Relaxed structures: Fd-3m HfW2(111) on P63/mmc Re(0001)

1 cell of HfW2(111) on 4 of Re(0001), with [01-1] along [11-20]; the film is strained by +2.9% and +2.9% in the plane and −1.8% along its normal. The learned potential PET-MAD placed the film on the substrate, for up to three pairs of terminations. DFT then relaxed up to 6 Å on each side of the interface, with the rest of the substrate held and the rest of the film rigid, and the same atoms of each slab alone.

The interface (6 Hf, 24 Re and 12 W atoms), relaxed in r2SCAN+rVV10:
42
Lattice="5.502 0 0 -2.751 4.7649 0 0 0 38.4" pbc="T T F"
Re 0 1.589 7.097
Re 2.751 1.589 7.097
Re -1.376 3.972 7.097
Re 1.375 3.972 7.097
Re 1.376 0.795 9.215
Re 4.127 0.795 9.215
Re 0 3.177 9.215
Re 2.751 3.177 9.215
Re 0 1.588 11.477
Re 2.751 1.588 11.477
Re -1.376 3.971 11.477
Re 1.375 3.971 11.477
Re 1.381 0.798 13.63
Re 4.119 0.798 13.632
Re -0.001 3.175 13.651
Re 2.751 3.176 13.65
Re 0.006 1.57 15.95
Re 2.755 1.599 15.911
Re -1.373 3.992 15.915
Re 1.38 3.994 15.911
Re 0.003 3.104 17.979
Re 2.751 3.256 18.025
Re 1.473 0.814 18.186
Re 4.03 0.824 18.183
W -0.002 0.776 20.302
W -1.344 3.129 20.322
W 1.336 3.132 20.325
Hf 2.748 0.745 21.83
W 2.744 3.904 22.429
Hf -0.005 2.342 22.957
W 2.749 2.332 24.547
W -1.377 4.722 24.542
W 1.371 4.724 24.543
Hf -0.003 2.335 26.145
W 2.75 0.749 26.677
Hf 2.75 3.927 27.204
W 1.375 1.546 28.82
W 4.127 1.547 28.819
W -0.001 3.926 28.821
Hf 2.751 3.935 30.347
W -0.001 2.338 30.847
Hf 2.745 0.751 31.254

The strained slab of Fd-3m HfW2(111) alone (6 Hf and 12 W atoms), relaxed in r2SCAN+rVV10:
18
Lattice="5.502 0 0 -2.751 4.7649 0 0 0 24" pbc="T T F"
W -0.001 0.866 6.57
W -1.315 3.156 6.584
W 1.325 3.163 6.571
Hf 2.75 0.808 7.997
W 2.745 3.988 8.585
Hf 0.001 2.396 9.139
W 1.378 0.016 10.731
W 4.12 0.018 10.727
W 2.751 2.395 10.731
Hf -0.003 2.397 12.339
W 2.75 0.811 12.871
Hf 2.75 3.989 13.398
W 1.374 1.609 15.014
W 4.126 1.609 15.014
W -0.001 3.989 15.015
Hf 2.751 3.997 16.541
W -0.001 2.401 17.041
Hf 2.745 0.813 17.448

The interface (6 Hf, 24 Re and 12 W atoms), relaxed in r2SCAN+rVV10:
42
Lattice="5.502 0 0 -2.751 4.7649 0 0 0 38.4" pbc="T T F"
Re 0 1.589 7.16
Re 2.751 1.589 7.16
Re -1.376 3.972 7.16
Re 1.375 3.972 7.16
Re 1.376 0.795 9.278
Re 4.127 0.795 9.278
Re 0 3.177 9.278
Re 2.751 3.177 9.278
Re 0 1.588 11.54
Re 2.751 1.588 11.54
Re -1.376 3.971 11.54
Re 1.375 3.971 11.54
Re 1.379 0.792 13.739
Re 4.132 0.776 13.719
Re 0.018 3.181 13.718
Re 2.744 3.18 13.71
Re -0.048 1.615 15.942
Re 2.796 1.622 15.938
Re -1.383 3.913 15.937
Re 1.368 3.974 16.164
Re 1.387 0.784 17.81
Re 4.134 0.81 18.381
Re -0.012 3.158 18.381
Re 2.77 3.163 18.377
Hf 1.377 0.791 20.313
W 1.384 3.963 20.507
Hf -1.373 2.378 21.069
W 1.384 2.387 22.738
W 0.024 4.748 22.738
W 2.749 4.75 22.738
Hf -1.362 2.372 24.332
W 1.389 0.783 24.874
Hf 1.388 3.96 25.39
W 0.014 1.577 27.009
W 2.765 1.578 27.007
W -1.362 3.96 27.006
Hf 1.389 3.959 28.635
W -1.361 2.373 29.139
Hf 1.39 0.784 29.76
W 4.145 0.744 31.183
W 0.053 3.182 31.181
W 2.732 3.181 31.18

The strained slab of Fd-3m HfW2(111) alone (6 Hf and 12 W atoms), relaxed in r2SCAN+rVV10:
18
Lattice="5.502 0 0 -2.751 4.7649 0 0 0 24" pbc="T T F"
Hf 1.39 0.778 6.551
W 1.368 3.969 6.994
Hf 4.125 2.374 7.516
W 1.377 2.37 9.007
W 0.001 4.755 9.009
W 2.754 4.756 9.007
Hf 4.132 2.37 10.624
W 1.38 0.783 11.135
Hf 1.379 3.96 11.658
W 0.004 1.577 13.276
W 2.755 1.578 13.274
W -1.372 3.959 13.274
Hf 1.38 3.959 14.903
W 4.131 2.373 15.407
Hf 1.38 0.784 16.027
W 0.043 3.182 17.448
W 2.722 3.181 17.448
W 4.135 0.744 17.45

The interface (6 Hf, 24 Re and 12 W atoms), relaxed in r2SCAN+rVV10:
42
Lattice="5.502 0 0 -2.751 4.7649 0 0 0 38.4" pbc="T T F"
Re 0 1.589 6.996
Re 2.751 1.589 6.996
Re -1.376 3.972 6.996
Re 1.375 3.972 6.996
Re 1.376 0.795 9.114
Re 4.127 0.795 9.114
Re 0 3.177 9.114
Re 2.751 3.177 9.114
Re 0 1.588 11.376
Re 2.751 1.588 11.376
Re -1.376 3.971 11.376
Re 1.375 3.971 11.376
Re 4.125 0.795 13.491
Re 1.374 0.795 13.567
Re -0.004 3.179 13.566
Re 2.75 3.178 13.566
Re -0.034 1.568 15.818
Re 2.783 1.569 15.823
Re -1.375 3.97 15.816
Re 1.375 4.01 15.819
Re 1.377 0.845 17.901
Re 0.046 3.149 17.895
Re 2.708 3.149 17.901
Re 4.124 0.795 18.521
Hf -1.369 3.966 19.922
W 0.04 1.602 20.789
W 2.73 1.599 20.786
W 1.383 3.927 20.789
Hf -1.364 3.962 22.623
W 4.136 0.787 22.951
Hf 1.387 2.374 23.498
W -1.365 2.373 25.127
W -2.739 4.757 25.125
W 0.012 4.756 25.127
Hf 1.388 2.372 26.75
W -1.361 3.961 27.267
Hf 4.141 0.784 27.799
W 1.393 0.776 29.44
W 0.01 3.174 29.441
W 2.775 3.173 29.443
Hf 4.148 0.794 30.845
W 1.392 2.381 31.369

The strained slab of Fd-3m HfW2(111) alone (6 Hf and 12 W atoms), relaxed in r2SCAN+rVV10:
18
Lattice="5.502 0 0 -2.751 4.7649 0 0 0 25.6" pbc="T T F"
Hf -1.392 3.975 6.87
W 0.035 1.599 8.208
W 2.709 1.607 8.186
W 1.379 3.926 8.208
Hf -1.38 3.966 9.823
W 4.128 0.786 10.304
Hf 1.377 2.374 10.863
W 4.125 2.375 12.457
W 0 4.757 12.458
W 2.751 4.758 12.456
Hf 1.376 2.373 14.081
W -1.372 3.962 14.598
Hf 4.129 0.785 15.13
W 1.381 0.777 16.771
W -0.002 3.176 16.772
W 2.763 3.175 16.773
Hf 4.136 0.796 18.176
W 1.38 2.382 18.7
